Relaxed structures from a DFT study of an adlayer of CH3O on N-terminated ε-TaN(10-11)

They can include metastable forms and reference structures, such as a clean host or a free molecule. Learned potentials proposed many of the starting structures, and made any amorphous part.

A slab (C8H24N48O8Ta48), relaxed in rev-vdW-DF2 with the first 56 atoms held:
136
Lattice="10.7408 0 0 0 10.4199 0 0 0 27.5" pbc="T T F"
N 3.712 1.023 6
N 9.083 3.628 6
N 3.712 6.233 6
N 9.083 8.838 6
Ta 5.541 0 6.553
Ta 0.17 2.605 6.553
Ta 5.541 5.21 6.553
Ta 0.17 7.815 6.553
Ta 2.224 0 6.961
N 7.594 0.559 6.961
Ta 7.594 2.605 6.961
N 2.224 3.164 6.961
Ta 2.224 5.21 6.961
N 7.594 5.769 6.961
Ta 7.594 7.815 6.961
N 2.224 8.374 6.961
Ta 9.648 0 7.369
Ta 4.277 2.605 7.369
Ta 9.648 5.21 7.369
Ta 4.277 7.815 7.369
N 0.735 1.023 7.922
N 6.106 3.628 7.922
N 0.735 6.233 7.922
N 6.106 8.838 7.922
N 5.292 1.023 8.447
N 10.662 3.628 8.447
N 5.292 6.233 8.447
N 10.662 8.838 8.447
Ta 7.12 0 9
Ta 1.75 2.605 9
Ta 7.12 5.21 9
Ta 1.75 7.815 9
Ta 3.803 0 9.408
N 9.174 0.559 9.408
Ta 9.174 2.605 9.408
N 3.803 3.164 9.408
Ta 3.803 5.21 9.408
N 9.174 5.769 9.408
Ta 9.174 7.815 9.408
N 3.803 8.374 9.408
Ta 0.486 0 9.816
Ta 5.857 2.605 9.816
Ta 0.486 5.21 9.816
Ta 5.857 7.815 9.816
N 2.315 1.023 10.369
N 7.685 3.628 10.369
N 2.315 6.233 10.369
N 7.685 8.838 10.369
N 6.872 1.023 10.894
N 1.501 3.628 10.894
N 6.872 6.233 10.894
N 1.501 8.838 10.894
Ta 8.7 0 11.447
Ta 3.33 2.605 11.447
Ta 8.7 5.21 11.447
Ta 3.33 7.815 11.447
Ta 0.016 2.598 11.844
N 5.387 3.157 11.835
Ta 5.378 5.211 11.829
Ta 10.738 7.81 11.835
Ta 5.377 10.418 11.849
N 0.014 0.55 11.852
N 0.012 5.771 11.854
N 5.383 8.372 11.851
Ta 7.465 2.612 12.261
Ta 2.077 5.219 12.258
Ta 7.454 7.81 12.264
Ta 2.074 10.406 12.286
N 3.879 1.018 12.808
N 9.268 3.629 12.815
N 3.898 6.243 12.804
N 9.263 8.831 12.802
N 8.436 1 13.419
N 3.069 3.6 13.354
N 8.423 6.207 13.408
N 3.054 8.793 13.47
Ta 4.994 2.598 13.87
Ta 10.349 5.161 13.924
Ta 4.992 7.78 13.906
Ta 10.339 10.36 13.912
Ta 6.819 0.009 14.181
Ta 1.465 2.607 14.19
N 6.963 3.237 14.224
Ta 6.792 5.205 14.176
N 1.615 5.768 14.235
N 6.965 8.44 14.21
N 1.589 0.621 14.251
Ta 1.474 7.776 14.397
Ta 3.684 5.137 14.739
Ta 3.638 0.08 14.784
Ta 8.963 2.629 14.785
Ta 8.964 7.834 14.808
N 5.409 1.014 15.114
N 0.016 3.512 15.133
N 5.358 6.134 15.149
N 10.67 8.78 15.163
O 9.785 0.93 15.691
O 9.77 6.102 15.709
O 4.547 8.821 15.661
O 2.129 7.686 16.238
O 3.133 4.538 16.448
O 3.058 0.551 16.599
O 8.247 2.814 16.589
O 8.201 8.122 16.575
H 0.657 1.424 16.918
H 6.205 2.777 16.927
H 6.936 4.412 16.904
C 5.142 8.667 16.949
C 10.436 0.885 16.96
H 5.541 7.647 17.028
H 10.148 4.646 17.114
C 9.807 5.688 17.075
H 5.962 9.393 17.071
C 7.106 3.355 17.199
H 10.633 10.254 17.203
H 3.853 2.247 17.473
H 8.797 5.77 17.503
C 1.804 8.19 17.51
H 10.492 6.334 17.642
H 0.709 8.203 17.646
H 2.169 9.224 17.618
C 3.716 1.173 17.68
H 9.774 1.355 17.702
H 1.751 3.652 17.693
C 2.412 4.534 17.65
H 1.794 5.439 17.718
H 4.377 8.843 17.716
H 4.715 0.743 17.87
C 8.441 8.49 17.901
H 8.128 9.537 18.069
H 9.507 8.41 18.177
H 7.233 3.334 18.297
H 2.26 7.558 18.293
H 3.112 4.505 18.503
H 3.102 1.062 18.592
H 7.859 7.845 18.586

A slab (C10H30N48O10Ta48), relaxed in rev-vdW-DF2 with the first 56 atoms held:
146
Lattice="10.7408 0 0 0 10.4199 0 0 0 27.5" pbc="T T F"
N 3.712 1.023 6
N 9.083 3.628 6
N 3.712 6.233 6
N 9.083 8.838 6
Ta 5.541 0 6.553
Ta 0.17 2.605 6.553
Ta 5.541 5.21 6.553
Ta 0.17 7.815 6.553
Ta 2.224 0 6.961
N 7.594 0.559 6.961
Ta 7.594 2.605 6.961
N 2.224 3.164 6.961
Ta 2.224 5.21 6.961
N 7.594 5.769 6.961
Ta 7.594 7.815 6.961
N 2.224 8.374 6.961
Ta 9.648 0 7.369
Ta 4.277 2.605 7.369
Ta 9.648 5.21 7.369
Ta 4.277 7.815 7.369
N 0.735 1.023 7.922
N 6.106 3.628 7.922
N 0.735 6.233 7.922
N 6.106 8.838 7.922
N 5.292 1.023 8.447
N 10.662 3.628 8.447
N 5.292 6.233 8.447
N 10.662 8.838 8.447
Ta 7.12 0 9
Ta 1.75 2.605 9
Ta 7.12 5.21 9
Ta 1.75 7.815 9
Ta 3.803 0 9.408
N 9.174 0.559 9.408
Ta 9.174 2.605 9.408
N 3.803 3.164 9.408
Ta 3.803 5.21 9.408
N 9.174 5.769 9.408
Ta 9.174 7.815 9.408
N 3.803 8.374 9.408
Ta 0.486 0 9.816
Ta 5.857 2.605 9.816
Ta 0.486 5.21 9.816
Ta 5.857 7.815 9.816
N 2.315 1.023 10.369
N 7.685 3.628 10.369
N 2.315 6.233 10.369
N 7.685 8.838 10.369
N 6.872 1.023 10.894
N 1.501 3.628 10.894
N 6.872 6.233 10.894
N 1.501 8.838 10.894
Ta 8.7 0 11.447
Ta 3.33 2.605 11.447
Ta 8.7 5.21 11.447
Ta 3.33 7.815 11.447
N 0.02 0.573 11.839
Ta 10.73 2.613 11.834
N 5.384 3.171 11.843
Ta 5.363 5.211 11.827
N 0.013 5.759 11.846
Ta 0.013 7.809 11.843
N 5.387 8.366 11.842
Ta 5.38 10.416 11.84
Ta 2.094 0.021 12.269
Ta 7.457 2.616 12.254
Ta 2.078 5.191 12.27
Ta 7.457 7.806 12.282
N 3.899 1.028 12.812
N 9.25 3.633 12.799
N 3.884 6.223 12.801
N 9.268 8.835 12.817
N 8.437 0.987 13.402
N 3.046 3.581 13.428
N 3.079 8.818 13.431
N 8.441 6.203 13.464
Ta 4.998 2.57 13.888
Ta 10.349 5.163 13.899
Ta 4.98 7.769 13.892
Ta 10.383 10.388 13.878
Ta 6.807 0.001 14.166
N 1.621 0.658 14.235
N 6.982 3.198 14.206
N 1.592 5.803 14.23
Ta 1.46 7.8 14.164
N 6.97 8.447 14.241
Ta 1.442 2.653 14.367
Ta 6.836 5.209 14.352
Ta 8.931 2.535 14.827
Ta 3.618 5.239 14.787
Ta 9.012 7.864 14.814
Ta 3.616 10.418 14.803
N 5.378 0.924 15.121
N 5.319 6.206 15.136
N 0.064 8.756 15.098
N 10.549 3.589 15.165
O 4.545 3.58 15.642
O 9.833 0.828 15.674
O 9.953 6.229 15.659
O 4.497 8.734 15.708
O 7.585 5.155 16.13
O 2.057 2.876 16.2
O 2.903 0.197 16.594
O 8.07 2.422 16.589
O 3.002 5.697 16.586
O 8.41 8.274 16.617
H 0.888 0.838 16.7
H 0.929 5.727 16.703
H 5.993 7.812 16.775
C 5.401 8.731 16.819
H 6.071 9.604 16.769
C 10.566 0.663 16.893
C 10.676 6.146 16.889
C 4.849 3.226 16.989
H 5.936 3.189 17.097
H 8.025 0.432 17.179
H 4.407 2.243 17.201
H 10.444 10.043 17.224
H 0.046 7.155 17.311
H 0.484 3.38 17.438
C 7.703 1.432 17.512
C 1.575 3.211 17.473
C 7.391 5.271 17.507
H 6.607 1.397 17.631
H 10.184 1.366 17.642
H 10.127 5.494 17.584
H 4.423 3.977 17.664
H 6.365 5.622 17.721
H 2.061 4.128 17.826
C 3.434 6.274 17.78
H 4.523 6.44 17.783
H 4.837 8.777 17.757
H 8.102 5.988 17.933
H 2.93 7.246 17.935
H 7.55 4.29 17.987
C 8.47 8.398 18.008
C 2.927 10.31 17.953
H 2.84 9.223 18.121
H 1.802 2.399 18.184
H 8.771 9.415 18.304
H 3.854 0.249 18.44
H 2.071 0.367 18.465
H 8.152 1.636 18.503
H 9.185 7.696 18.471
H 7.475 8.204 18.45
H 3.177 5.63 18.645

A slab (C10H30N48O10Ta48), relaxed in rev-vdW-DF2 with the first 56 atoms held:
146
Lattice="10.7408 0 0 0 10.4199 0 0 0 27.5" pbc="T T F"
N 3.712 1.023 6
N 9.083 3.628 6
N 3.712 6.233 6
N 9.083 8.838 6
Ta 5.541 0 6.553
Ta 0.17 2.605 6.553
Ta 5.541 5.21 6.553
Ta 0.17 7.815 6.553
Ta 2.224 0 6.961
N 7.594 0.559 6.961
Ta 7.594 2.605 6.961
N 2.224 3.164 6.961
Ta 2.224 5.21 6.961
N 7.594 5.769 6.961
Ta 7.594 7.815 6.961
N 2.224 8.374 6.961
Ta 9.648 0 7.369
Ta 4.277 2.605 7.369
Ta 9.648 5.21 7.369
Ta 4.277 7.815 7.369
N 0.735 1.023 7.922
N 6.106 3.628 7.922
N 0.735 6.233 7.922
N 6.106 8.838 7.922
N 5.292 1.023 8.447
N 10.662 3.628 8.447
N 5.292 6.233 8.447
N 10.662 8.838 8.447
Ta 7.12 0 9
Ta 1.75 2.605 9
Ta 7.12 5.21 9
Ta 1.75 7.815 9
Ta 3.803 0 9.408
N 9.174 0.559 9.408
Ta 9.174 2.605 9.408
N 3.803 3.164 9.408
Ta 3.803 5.21 9.408
N 9.174 5.769 9.408
Ta 9.174 7.815 9.408
N 3.803 8.374 9.408
Ta 0.486 0 9.816
Ta 5.857 2.605 9.816
Ta 0.486 5.21 9.816
Ta 5.857 7.815 9.816
N 2.315 1.023 10.369
N 7.685 3.628 10.369
N 2.315 6.233 10.369
N 7.685 8.838 10.369
N 6.872 1.023 10.894
N 1.501 3.628 10.894
N 6.872 6.233 10.894
N 1.501 8.838 10.894
Ta 8.7 0 11.447
Ta 3.33 2.605 11.447
Ta 8.7 5.21 11.447
Ta 3.33 7.815 11.447
Ta 5.383 0.001 11.841
N 0.022 0.561 11.846
Ta 0.014 2.603 11.847
N 5.397 3.188 11.83
Ta 5.354 5.226 11.847
N 0.004 5.766 11.842
Ta 0.008 7.813 11.844
N 5.384 8.369 11.845
Ta 7.479 2.617 12.245
Ta 2.072 5.201 12.232
Ta 2.087 0.008 12.287
Ta 7.45 7.794 12.28
N 3.904 1.035 12.804
N 9.272 3.623 12.799
N 3.863 6.253 12.822
N 9.268 8.824 12.81
N 8.448 0.985 13.408
N 3.091 3.6 13.377
N 8.384 6.173 13.471
N 3.066 8.826 13.486
Ta 5.034 2.598 13.867
Ta 10.328 5.151 13.896
Ta 4.99 7.822 13.907
Ta 10.374 10.381 13.89
N 1.538 5.742 14.133
Ta 6.824 0.013 14.171
N 1.605 0.684 14.245
N 7.031 3.251 14.18
N 6.971 8.442 14.236
Ta 1.474 2.665 14.293
Ta 1.479 7.771 14.3
Ta 6.75 5.236 14.425
Ta 3.641 0.101 14.801
Ta 8.969 2.556 14.793
Ta 3.524 5.215 14.752
Ta 8.995 7.857 14.786
N 5.421 0.989 15.109
N 0.046 8.753 15.134
N 10.635 3.548 15.16
N 5.161 6.284 15.164
O 4.889 3.775 15.587
O 9.89 6.189 15.646
O 9.86 0.864 15.728
O 4.583 8.882 15.699
O 2.407 3.842 15.925
O 2.522 6.825 15.969
O 7.395 5.444 16.249
O 2.967 0.405 16.62
O 8.154 2.701 16.564
O 8.405 8.325 16.587
H 0.803 1.647 16.69
C 0.046 0.859 16.816
H 6.048 7.985 16.828
C 5.466 8.906 16.822
H 6.153 9.77 16.758
H 0.557 10.311 16.833
C 4.962 3.254 16.917
H 4.231 2.453 17.036
C 10.141 5.883 17.011
H 5.975 2.86 17.055
H 9.888 4.829 17.18
H 0.459 6.058 17.23
H 2.731 8.452 17.233
H 0.874 3.783 17.31
C 1.964 3.903 17.27
C 2.804 7.359 17.253
C 6.905 5.753 17.52
H 5.817 5.942 17.479
H 4.759 4.063 17.634
H 9.517 6.515 17.646
H 3.812 7.062 17.581
H 2.239 4.865 17.723
H 4.887 9.002 17.749
H 10.262 1.032 17.761
C 8.921 8.835 17.781
H 10.024 8.788 17.813
C 8.324 2.485 17.93
H 2.434 3.104 17.863
H 7.396 6.657 17.909
H 8.615 9.889 17.902
C 3.207 0.451 17.996
H 2.067 6.977 17.984
H 4.253 0.717 18.236
H 8.282 1.409 18.181
H 7.103 4.921 18.216
H 9.283 2.894 18.303
H 2.543 1.199 18.471
H 7.511 2.977 18.496
H 2.986 9.902 18.48
H 8.52 8.273 18.648

A slab (C10H30N48O10Ta48), relaxed in rev-vdW-DF2 with the first 56 atoms held:
146
Lattice="10.7408 0 0 0 10.4199 0 0 0 27.5" pbc="T T F"
N 3.712 1.023 6
N 9.083 3.628 6
N 3.712 6.233 6
N 9.083 8.838 6
Ta 5.541 0 6.553
Ta 0.17 2.605 6.553
Ta 5.541 5.21 6.553
Ta 0.17 7.815 6.553
Ta 2.224 0 6.961
N 7.594 0.559 6.961
Ta 7.594 2.605 6.961
N 2.224 3.164 6.961
Ta 2.224 5.21 6.961
N 7.594 5.769 6.961
Ta 7.594 7.815 6.961
N 2.224 8.374 6.961
Ta 9.648 0 7.369
Ta 4.277 2.605 7.369
Ta 9.648 5.21 7.369
Ta 4.277 7.815 7.369
N 0.735 1.023 7.922
N 6.106 3.628 7.922
N 0.735 6.233 7.922
N 6.106 8.838 7.922
N 5.292 1.023 8.447
N 10.662 3.628 8.447
N 5.292 6.233 8.447
N 10.662 8.838 8.447
Ta 7.12 0 9
Ta 1.75 2.605 9
Ta 7.12 5.21 9
Ta 1.75 7.815 9
Ta 3.803 0 9.408
N 9.174 0.559 9.408
Ta 9.174 2.605 9.408
N 3.803 3.164 9.408
Ta 3.803 5.21 9.408
N 9.174 5.769 9.408
Ta 9.174 7.815 9.408
N 3.803 8.374 9.408
Ta 0.486 0 9.816
Ta 5.857 2.605 9.816
Ta 0.486 5.21 9.816
Ta 5.857 7.815 9.816
N 2.315 1.023 10.369
N 7.685 3.628 10.369
N 2.315 6.233 10.369
N 7.685 8.838 10.369
N 6.872 1.023 10.894
N 1.501 3.628 10.894
N 6.872 6.233 10.894
N 1.501 8.838 10.894
Ta 8.7 0 11.447
Ta 3.33 2.605 11.447
Ta 8.7 5.21 11.447
Ta 3.33 7.815 11.447
N 0.017 0.565 11.835
Ta 10.738 2.607 11.828
N 5.392 3.185 11.836
Ta 5.355 5.222 11.84
Ta 0.012 7.805 11.842
N 5.382 8.366 11.844
Ta 5.38 10.418 11.837
N 0.013 5.757 11.854
Ta 7.471 2.615 12.247
Ta 2.089 0.019 12.268
Ta 2.085 5.198 12.278
Ta 7.446 7.798 12.281
N 3.901 1.036 12.805
N 9.263 3.624 12.797
N 3.872 6.232 12.831
N 9.261 8.825 12.813
N 8.444 0.984 13.399
N 3.08 3.591 13.395
N 3.075 8.832 13.439
N 8.412 6.184 13.473
Ta 5.025 2.594 13.879
Ta 10.344 5.152 13.907
Ta 4.968 7.791 13.905
Ta 10.373 10.377 13.872
Ta 6.813 0.008 14.161
N 1.6 0.668 14.226
N 7.02 3.219 14.194
N 1.579 5.809 14.237
Ta 1.457 7.802 14.164
N 6.959 8.45 14.236
Ta 1.45 2.652 14.272
Ta 6.793 5.221 14.409
Ta 3.615 0.055 14.782
Ta 8.95 2.54 14.805
Ta 8.998 7.856 14.791
Ta 3.562 5.205 14.875
N 5.393 0.953 15.096
N 5.258 6.252 15.141
N 0.055 8.743 15.095
N 10.604 3.544 15.15
O 9.921 6.209 15.643
O 9.826 0.814 15.688
O 4.837 3.692 15.657
O 4.467 8.817 15.72
O 2.346 3.538 15.917
O 7.517 5.308 16.198
O 2.921 0.397 16.575
O 8.148 2.607 16.582
O 3.004 6.028 16.591
O 8.415 8.239 16.594
H 0.867 1.268 16.668
H 6.147 8.15 16.705
C 10.68 0.708 16.829
H 0.882 6.215 16.84
C 5.367 8.902 16.835
C 10.53 6.116 16.928
H 5.823 9.905 16.873
H 0.209 10.071 16.949
C 4.945 3.122 16.97
H 4.245 2.286 17.077
H 5.974 2.759 17.08
H 0.751 3.392 17.232
C 1.843 3.521 17.244
H 10.289 5.129 17.346
C 7.252 5.654 17.524
H 4.723 6.514 17.637
H 6.791 6.649 17.583
H 10.125 6.908 17.57
H 10.168 1.08 17.719
H 4.721 3.899 17.714
H 2.075 4.465 17.745
H 8.153 9.989 17.654
H 2.303 2.69 17.801
C 3.646 6.364 17.788
H 4.822 8.727 17.767
C 8.47 8.94 17.795
C 2.909 0.017 17.919
C 8.385 2.614 17.957
H 6.564 4.929 17.986
H 2.735 9.352 18.026
H 8.185 5.673 18.111
H 9.365 3.064 18.208
H 3.202 7.288 18.201
H 9.49 8.944 18.222
H 3.856 0.274 18.431
H 2.09 0.538 18.449
H 8.351 1.593 18.381
H 7.606 3.199 18.475
H 7.794 8.472 18.537
H 3.509 5.572 18.552

A slab (C10H30N48O10Ta48), relaxed in rev-vdW-DF2 with the first 56 atoms held:
146
Lattice="10.7408 0 0 0 10.4199 0 0 0 27.5" pbc="T T F"
N 3.712 1.023 6
N 9.083 3.628 6
N 3.712 6.233 6
N 9.083 8.838 6
Ta 5.541 0 6.553
Ta 0.17 2.605 6.553
Ta 5.541 5.21 6.553
Ta 0.17 7.815 6.553
Ta 2.224 0 6.961
N 7.594 0.559 6.961
Ta 7.594 2.605 6.961
N 2.224 3.164 6.961
Ta 2.224 5.21 6.961
N 7.594 5.769 6.961
Ta 7.594 7.815 6.961
N 2.224 8.374 6.961
Ta 9.648 0 7.369
Ta 4.277 2.605 7.369
Ta 9.648 5.21 7.369
Ta 4.277 7.815 7.369
N 0.735 1.023 7.922
N 6.106 3.628 7.922
N 0.735 6.233 7.922
N 6.106 8.838 7.922
N 5.292 1.023 8.447
N 10.662 3.628 8.447
N 5.292 6.233 8.447
N 10.662 8.838 8.447
Ta 7.12 0 9
Ta 1.75 2.605 9
Ta 7.12 5.21 9
Ta 1.75 7.815 9
Ta 3.803 0 9.408
N 9.174 0.559 9.408
Ta 9.174 2.605 9.408
N 3.803 3.164 9.408
Ta 3.803 5.21 9.408
N 9.174 5.769 9.408
Ta 9.174 7.815 9.408
N 3.803 8.374 9.408
Ta 0.486 0 9.816
Ta 5.857 2.605 9.816
Ta 0.486 5.21 9.816
Ta 5.857 7.815 9.816
N 2.315 1.023 10.369
N 7.685 3.628 10.369
N 2.315 6.233 10.369
N 7.685 8.838 10.369
N 6.872 1.023 10.894
N 1.501 3.628 10.894
N 6.872 6.233 10.894
N 1.501 8.838 10.894
Ta 8.7 0 11.447
Ta 3.33 2.605 11.447
Ta 8.7 5.21 11.447
Ta 3.33 7.815 11.447
Ta 5.383 0.001 11.841
N 0.022 0.561 11.846
Ta 0.014 2.603 11.848
N 5.397 3.188 11.83
Ta 5.354 5.226 11.847
N 0.004 5.766 11.842
Ta 0.008 7.813 11.844
N 5.384 8.369 11.845
Ta 7.479 2.617 12.245
Ta 2.072 5.201 12.232
Ta 2.088 0.008 12.287
Ta 7.45 7.794 12.28
N 3.904 1.035 12.804
N 9.271 3.623 12.799
N 3.863 6.253 12.822
N 9.268 8.824 12.809
N 8.449 0.985 13.409
N 3.091 3.6 13.377
N 8.383 6.173 13.471
N 3.066 8.826 13.486
Ta 5.034 2.598 13.867
Ta 10.328 5.151 13.896
Ta 4.99 7.821 13.907
Ta 10.374 10.381 13.89
N 1.538 5.742 14.133
Ta 6.824 0.013 14.171
N 1.605 0.684 14.245
N 7.031 3.251 14.18
N 6.971 8.442 14.235
Ta 1.474 2.665 14.293
Ta 1.479 7.771 14.3
Ta 6.75 5.236 14.425
Ta 3.641 0.1 14.801
Ta 8.969 2.556 14.794
Ta 3.524 5.215 14.752
Ta 8.995 7.857 14.786
N 5.421 0.989 15.109
N 0.046 8.753 15.133
N 10.635 3.549 15.16
N 5.161 6.284 15.164
O 4.889 3.774 15.587
O 9.889 6.189 15.646
O 9.861 0.864 15.728
O 4.583 8.882 15.699
O 2.408 3.842 15.926
O 2.523 6.825 15.969
O 7.394 5.445 16.249
O 2.965 0.403 16.62
O 8.153 2.701 16.564
O 8.406 8.328 16.586
H 0.805 1.649 16.688
C 0.047 0.862 16.816
H 6.055 7.988 16.822
C 5.467 8.905 16.822
H 6.148 9.774 16.761
H 0.558 10.314 16.835
C 4.96 3.254 16.917
H 4.227 2.454 17.036
C 10.143 5.885 17.011
H 5.972 2.856 17.055
H 9.886 4.833 17.182
H 0.462 6.057 17.228
H 2.731 8.449 17.233
H 0.874 3.793 17.31
C 1.965 3.9 17.271
C 2.804 7.356 17.253
C 6.905 5.755 17.52
H 5.817 5.945 17.479
H 4.76 4.063 17.634
H 9.522 6.521 17.646
H 3.812 7.06 17.581
H 2.252 4.856 17.731
H 4.889 8.992 17.75
H 10.264 1.038 17.761
C 8.922 8.839 17.78
H 10.025 8.787 17.814
C 8.323 2.487 17.93
H 2.426 3.091 17.858
H 7.396 6.66 17.909
H 8.62 9.894 17.898
C 3.212 0.447 17.996
H 2.066 6.974 17.983
H 4.259 0.71 18.231
H 8.281 1.412 18.183
H 7.101 4.924 18.216
H 9.283 2.896 18.303
H 2.553 1.196 18.474
H 7.511 2.98 18.495
H 2.99 9.898 18.479
H 8.518 8.28 18.647

A slab (C12H36N48O12Ta48), relaxed in rev-vdW-DF2 with the first 56 atoms held:
156
Lattice="10.7408 0 0 0 10.4199 0 0 0 27.5" pbc="T T F"
N 3.712 1.023 6
N 9.083 3.628 6
N 3.712 6.233 6
N 9.083 8.838 6
Ta 5.541 0 6.553
Ta 0.17 2.605 6.553
Ta 5.541 5.21 6.553
Ta 0.17 7.815 6.553
Ta 2.224 0 6.961
N 7.594 0.559 6.961
Ta 7.594 2.605 6.961
N 2.224 3.164 6.961
Ta 2.224 5.21 6.961
N 7.594 5.769 6.961
Ta 7.594 7.815 6.961
N 2.224 8.374 6.961
Ta 9.648 0 7.369
Ta 4.277 2.605 7.369
Ta 9.648 5.21 7.369
Ta 4.277 7.815 7.369
N 0.735 1.023 7.922
N 6.106 3.628 7.922
N 0.735 6.233 7.922
N 6.106 8.838 7.922
N 5.292 1.023 8.447
N 10.662 3.628 8.447
N 5.292 6.233 8.447
N 10.662 8.838 8.447
Ta 7.12 0 9
Ta 1.75 2.605 9
Ta 7.12 5.21 9
Ta 1.75 7.815 9
Ta 3.803 0 9.408
N 9.174 0.559 9.408
Ta 9.174 2.605 9.408
N 3.803 3.164 9.408
Ta 3.803 5.21 9.408
N 9.174 5.769 9.408
Ta 9.174 7.815 9.408
N 3.803 8.374 9.408
Ta 0.486 0 9.816
Ta 5.857 2.605 9.816
Ta 0.486 5.21 9.816
Ta 5.857 7.815 9.816
N 2.315 1.023 10.369
N 7.685 3.628 10.369
N 2.315 6.233 10.369
N 7.685 8.838 10.369
N 6.872 1.023 10.894
N 1.501 3.628 10.894
N 6.872 6.233 10.894
N 1.501 8.838 10.894
Ta 8.7 0 11.447
Ta 3.33 2.605 11.447
Ta 8.7 5.21 11.447
Ta 3.33 7.815 11.447
Ta 5.359 0.018 11.833
N 0.017 0.559 11.84
Ta 0.003 2.6 11.825
N 5.399 3.186 11.817
Ta 5.359 5.228 11.833
N 0.017 5.769 11.841
Ta 0.003 7.809 11.825
N 5.399 8.396 11.817
Ta 2.098 0.011 12.278
Ta 7.474 2.594 12.262
Ta 2.098 5.221 12.279
Ta 7.474 7.804 12.262
N 3.885 1.042 12.816
N 9.273 3.614 12.798
N 3.885 6.252 12.816
N 9.273 8.824 12.798
N 3.101 3.625 13.387
N 3.101 8.835 13.387
N 8.4 0.944 13.457
N 8.4 6.154 13.457
Ta 5.033 2.633 13.861
Ta 10.367 5.167 13.88
Ta 5.033 7.843 13.861
Ta 10.366 10.377 13.879
Ta 1.462 2.635 14.234
N 7.045 3.221 14.216
Ta 1.462 7.845 14.234
N 7.045 8.431 14.215
N 1.609 0.638 14.264
N 1.609 5.848 14.264
Ta 6.76 0.02 14.418
Ta 6.76 5.229 14.418
Ta 8.99 2.566 14.802
Ta 8.99 7.776 14.802
Ta 3.55 0.012 14.918
Ta 3.55 5.222 14.919
N 5.213 1.106 15.088
N 10.691 3.559 15.097
N 5.213 6.316 15.088
N 10.691 8.77 15.096
O 9.9 0.909 15.637
O 4.986 3.833 15.61
O 9.9 6.12 15.637
O 4.986 9.043 15.61
O 2.505 3.457 15.82
O 2.506 8.665 15.82
O 7.399 0.205 16.248
O 7.398 5.414 16.248
O 3.108 0.627 16.74
O 8.465 2.903 16.665
O 3.111 5.837 16.741
O 8.465 8.114 16.664
C 5.2 3.254 16.9
H 10.426 4.68 16.941
C 5.202 8.463 16.9
H 10.428 9.889 16.939
C 10.237 0.539 16.958
H 4.62 2.335 16.963
H 6.271 3.033 16.983
C 10.235 5.749 16.959
H 4.622 7.545 16.964
H 6.273 8.242 16.982
C 1.989 3.358 17.134
C 1.991 8.566 17.134
H 1.315 2.5 17.2
H 1.317 7.706 17.2
H 5.717 0.662 17.34
H 0.408 1.061 17.283
H 5.716 5.871 17.34
H 0.403 6.272 17.287
H 1.44 4.262 17.406
H 1.44 9.468 17.405
C 6.793 0.5 17.477
C 6.793 5.709 17.477
H 9.408 0.768 17.628
H 9.403 5.977 17.627
H 4.902 3.967 17.674
H 4.905 9.175 17.675
H 2.806 3.204 17.846
H 2.808 8.412 17.846
H 7.222 1.416 17.9
C 8.993 3.104 17.948
H 7.221 6.624 17.9
C 8.993 8.315 17.947
H 10.09 3.006 17.98
H 10.09 8.216 17.98
C 3.212 0.669 18.133
C 3.212 5.88 18.134
H 6.944 4.882 18.19
H 6.944 10.094 18.191
H 8.731 4.104 18.32
H 8.731 9.315 18.319
H 3.913 1.453 18.473
H 3.912 6.664 18.475
H 2.228 0.886 18.592
H 3.565 4.93 18.567
H 2.227 6.096 18.591
H 3.564 10.139 18.565
H 8.579 2.375 18.671
H 8.578 7.587 18.67
